Relaxed crystal structures

SrSiN2 (R-3m), relaxed in r2SCAN:
{"group": "R-3m", "cell": {"a": 3.047, "c": 16.811}, "sites": [["Sr", "3a", 0, 0, 0], ["Si", "3b", 0, 0, 0.5], ["N", "6c", 0, 0, 0.2251]]}
